Relaxed structures: P63mc ZnO(11-20) on P42/nmc HfO2(100)

2 cells of ZnO(11-20) on 3 of HfO2(100), with [0001] along [001]; the film is strained by −0.9% and −4.5% in the plane and +3.5% along its normal. The learned potential PET-MAD placed the film on the substrate, for up to three pairs of terminations. DFT then relaxed up to 6 Å on each side of the interface, with the rest of the substrate held and the rest of the film rigid, and the same atoms of each slab alone.

The interface (33 Hf, 122 O and 56 Zn atoms), relaxed in r2SCAN+rVV10:
211
Lattice="0 5.1523 0 -10.6927 0 0 0 0 56" pbc="T T F"
O -8.911 0.911 7.131
O -5.347 0.911 7.131
O -1.782 0.911 7.131
O -8.912 3.343 7.196
O -5.348 3.343 7.196
O -1.783 3.343 7.196
Hf -7.129 2.046 7.471
Hf -3.565 2.046 7.471
Hf -0.001 2.046 7.471
Hf -8.91 4.676 8.735
Hf -5.346 4.676 8.735
Hf -1.782 4.676 8.735
O -10.692 0.693 8.983
O -7.127 0.693 8.983
O -3.563 0.693 8.983
O -7.129 3.313 9.029
O -3.565 3.313 9.029
O -0.001 3.313 9.029
O -8.912 4.135 10.796
O -5.348 4.135 10.796
O -1.784 4.135 10.796
O -8.91 1.568 10.952
O -5.346 1.568 10.952
O -1.782 1.568 10.952
Hf -10.691 2.522 10.962
Hf -7.126 2.522 10.962
Hf -3.562 2.522 10.962
Hf -8.911 0 12.635
Hf -5.346 0 12.635
Hf -1.782 0 12.635
O -7.128 1.038 12.635
O -3.564 1.038 12.635
O 0 1.038 12.635
O -7.128 3.615 12.635
O -3.564 3.615 12.635
O 0 3.615 12.635
O -8.911 1.538 14.417
O -5.346 1.538 14.417
O -1.782 1.538 14.417
Hf -7.128 2.576 14.417
Hf -3.564 2.576 14.417
Hf 0 2.576 14.417
O -8.911 4.114 14.417
O -5.346 4.114 14.417
O -1.782 4.114 14.417
Hf -8.911 0 16.199
Hf -5.346 0 16.199
Hf -1.782 0 16.199
O -7.128 1.038 16.199
O -3.564 1.038 16.199
O 0 1.038 16.199
O -7.128 3.615 16.199
O -3.564 3.615 16.199
O 0 3.615 16.199
O -8.911 1.538 17.982
O -5.346 1.538 17.982
O -1.782 1.538 17.982
Hf -7.128 2.576 17.982
Hf -3.564 2.576 17.982
Hf 0 2.576 17.982
O -8.911 4.114 17.982
O -5.346 4.114 17.982
O -1.782 4.114 17.982
Hf -8.911 0 19.764
Hf -5.346 0 19.764
Hf -1.782 0 19.764
O -7.128 1.038 19.764
O -3.564 1.038 19.764
O 0 1.038 19.764
O -7.128 3.615 19.764
O -3.564 3.615 19.764
O 0 3.615 19.764
O -5.371 1.616 21.387
O -1.81 1.574 21.457
Hf -3.595 2.519 21.492
Hf -7.105 2.623 21.55
Hf -0.009 2.575 21.55
O -8.933 4.075 21.481
O -1.641 4.12 21.605
O -5.435 4.168 21.617
O -8.859 1.477 21.675
O -0.098 0.994 23.2
Hf -8.876 0.001 23.259
O -3.663 1 23.263
O -3.57 3.61 23.282
O -7.323 3.575 23.398
O -6.981 0.988 23.457
O -10.381 3.604 23.465
Hf -1.874 5.046 23.455
Hf -5.365 4.863 23.584
Hf -0.157 2.324 24.942
Hf -3.563 2.427 24.967
O -1.795 3.73 25.044
O -9.058 1.176 25.053
O -1.842 1.233 25.052
O -5.39 3.477 25.053
Hf -7.012 2.176 25.196
O -5.057 0.955 25.432
O -8.116 3.597 25.951
O -10.532 2.737 26.894
O -7.271 1.12 27.096
Zn -9.225 1.246 27.127
O -3.634 2.787 27.052
Zn -3.958 0.8 27.182
Zn -1.776 3.52 27.268
Zn -7.103 4.359 27.285
O -2.247 0.15 27.595
O -9.956 0.41 28.712
Zn -10.141 3.624 28.741
Zn -4.46 3.655 28.673
O -6.445 3.354 28.752
O -4.805 0.472 28.88
Zn -1.212 1.018 28.886
Zn -6.499 1.416 28.895
O -1.213 2.928 29.105
Zn -9.235 1.139 30.417
O -9.16 3.111 30.364
O -7.351 0.632 30.451
Zn -3.85 1.087 30.48
O -3.933 3.055 30.461
Zn -7.322 3.829 30.455
O -2.018 0.461 30.613
Zn -2.075 3.677 30.621
O -9.969 0.512 32.108
O -6.584 3.139 32.122
Zn -9.985 3.694 32.086
Zn -4.71 3.717 32.137
O -4.705 0.525 32.159
Zn -1.141 1.131 32.186
Zn -6.548 1.174 32.155
O -1.139 3.081 32.221
O -7.351 0.532 33.813
O -2.004 0.532 33.813
Zn -9.214 1.141 33.813
Zn -3.868 1.141 33.813
O -9.233 3.107 33.813
O -3.887 3.107 33.813
Zn -7.374 3.717 33.814
Zn -2.028 3.717 33.814
O -10.024 0.532 35.485
O -4.678 0.532 35.485
Zn -6.541 1.141 35.485
Zn -1.195 1.141 35.485
O -6.56 3.107 35.485
O -1.214 3.107 35.485
Zn -10.047 3.717 35.486
Zn -4.701 3.717 35.486
O -7.351 0.532 37.157
O -2.004 0.532 37.157
Zn -9.214 1.141 37.157
Zn -3.868 1.141 37.157
O -9.233 3.107 37.157
O -3.887 3.107 37.157
Zn -7.374 3.717 37.157
Zn -2.028 3.717 37.157
O -10.024 0.532 38.829
O -4.678 0.532 38.829
Zn -6.541 1.141 38.829
Zn -1.195 1.141 38.829
O -6.56 3.107 38.828
O -1.214 3.107 38.828
Zn -10.047 3.717 38.829
Zn -4.701 3.717 38.829
O -7.351 0.532 40.5
O -2.004 0.532 40.5
Zn -9.214 1.141 40.501
Zn -3.868 1.141 40.501
O -9.233 3.107 40.5
O -3.887 3.107 40.5
Zn -7.374 3.717 40.501
Zn -2.028 3.717 40.501
O -10.024 0.532 42.172
O -4.678 0.532 42.172
Zn -6.541 1.141 42.172
Zn -1.195 1.141 42.172
O -6.56 3.107 42.172
O -1.214 3.107 42.172
Zn -10.047 3.717 42.173
Zn -4.701 3.717 42.173
O -7.351 0.532 43.844
O -2.004 0.532 43.844
Zn -9.214 1.141 43.844
Zn -3.868 1.141 43.844
O -9.233 3.107 43.844
O -3.887 3.107 43.844
Zn -7.374 3.717 43.845
Zn -2.028 3.717 43.845
O -10.005 0.538 45.523
O -4.659 0.538 45.523
Zn -6.52 1.152 45.492
Zn -1.174 1.152 45.492
O -6.581 3.115 45.524
O -1.234 3.115 45.524
Zn -10.066 3.727 45.493
Zn -4.719 3.727 45.493
O -7.321 0.524 47.169
O -1.975 0.524 47.169
Zn -9.167 1.143 47.217
Zn -3.821 1.143 47.217
O -9.267 3.1 47.171
O -3.92 3.1 47.171
Zn -7.42 3.719 47.217
Zn -2.074 3.719 47.217
Zn -6.316 1.302 48.633
Zn -0.97 1.302 48.633
Zn -10.27 3.877 48.637
Zn -4.924 3.877 48.637
O -9.967 0.541 48.874
O -4.62 0.541 48.874
O -6.619 3.116 48.872
O -1.272 3.116 48.872

The strained slab of P63mc ZnO(11-20) alone (56 O and 56 Zn atoms), relaxed in r2SCAN+rVV10:
112
Lattice="0 5.1523 0 -10.6927 0 0 0 0 35.84" pbc="T T F"
O -7.295 0.538 7.043
O -1.949 0.538 7.043
O -9.296 3.115 7.042
O -3.949 3.115 7.042
Zn -8.991 1.3 7.282
Zn -3.644 1.3 7.282
Zn -7.599 3.874 7.281
Zn -2.252 3.874 7.281
O -9.995 0.521 8.746
O -4.649 0.521 8.746
Zn -6.496 1.138 8.699
Zn -1.15 1.138 8.699
O -6.595 3.097 8.746
O -1.249 3.097 8.746
Zn -10.095 3.715 8.699
Zn -4.749 3.715 8.699
O -7.332 0.532 10.392
O -1.986 0.532 10.392
Zn -9.194 1.144 10.424
Zn -3.848 1.144 10.424
O -9.258 3.108 10.391
O -3.911 3.108 10.391
Zn -7.396 3.72 10.424
Zn -2.05 3.72 10.424
O -10.022 0.523 12.076
O -4.676 0.523 12.076
Zn -6.538 1.135 12.068
Zn -1.192 1.135 12.068
O -6.567 3.1 12.076
O -1.221 3.1 12.076
Zn -10.053 3.71 12.068
Zn -4.706 3.71 12.068
O -7.353 0.528 13.737
O -2.007 0.528 13.737
Zn -9.217 1.137 13.738
Zn -3.87 1.137 13.738
O -9.236 3.104 13.737
O -3.889 3.104 13.737
Zn -7.376 3.713 13.738
Zn -2.03 3.713 13.738
O -10.026 0.528 15.409
O -4.68 0.528 15.409
Zn -6.543 1.137 15.409
Zn -1.197 1.137 15.409
O -6.563 3.104 15.409
O -1.216 3.104 15.409
Zn -10.05 3.713 15.41
Zn -4.703 3.713 15.41
O -7.353 0.528 17.081
O -2.007 0.528 17.081
Zn -9.217 1.137 17.081
Zn -3.87 1.137 17.081
O -9.236 3.104 17.081
O -3.889 3.104 17.081
Zn -7.376 3.713 17.082
Zn -2.03 3.713 17.082
O -10.026 0.528 18.753
O -4.68 0.528 18.753
Zn -6.543 1.137 18.753
Zn -1.197 1.137 18.753
O -6.563 3.104 18.753
O -1.216 3.104 18.753
Zn -10.05 3.713 18.753
Zn -4.703 3.713 18.753
O -7.353 0.528 20.425
O -2.007 0.528 20.425
Zn -9.217 1.137 20.425
Zn -3.87 1.137 20.425
O -9.236 3.104 20.424
O -3.889 3.104 20.424
Zn -7.376 3.713 20.425
Zn -2.03 3.713 20.425
O -10.026 0.528 22.096
O -4.68 0.528 22.096
Zn -6.543 1.137 22.097
Zn -1.197 1.137 22.097
O -6.563 3.104 22.096
O -1.216 3.104 22.096
Zn -10.05 3.713 22.097
Zn -4.703 3.713 22.097
O -7.353 0.528 23.768
O -2.007 0.528 23.768
Zn -9.217 1.137 23.768
Zn -3.87 1.137 23.768
O -9.236 3.104 23.768
O -3.889 3.104 23.768
Zn -7.376 3.713 23.769
Zn -2.03 3.713 23.769
O -10.007 0.534 25.447
O -4.661 0.534 25.447
Zn -6.522 1.148 25.417
Zn -1.176 1.148 25.417
O -6.583 3.111 25.448
O -1.236 3.111 25.448
Zn -10.068 3.723 25.417
Zn -4.721 3.723 25.417
O -7.323 0.52 27.093
O -1.977 0.52 27.093
Zn -9.169 1.139 27.141
Zn -3.823 1.139 27.141
O -9.269 3.096 27.095
O -3.922 3.096 27.095
Zn -7.423 3.715 27.141
Zn -2.076 3.715 27.141
Zn -6.318 1.298 28.557
Zn -0.972 1.298 28.557
Zn -10.272 3.873 28.561
Zn -4.926 3.873 28.561
O -9.969 0.537 28.799
O -4.623 0.537 28.799
O -6.621 3.112 28.796
O -1.274 3.112 28.796
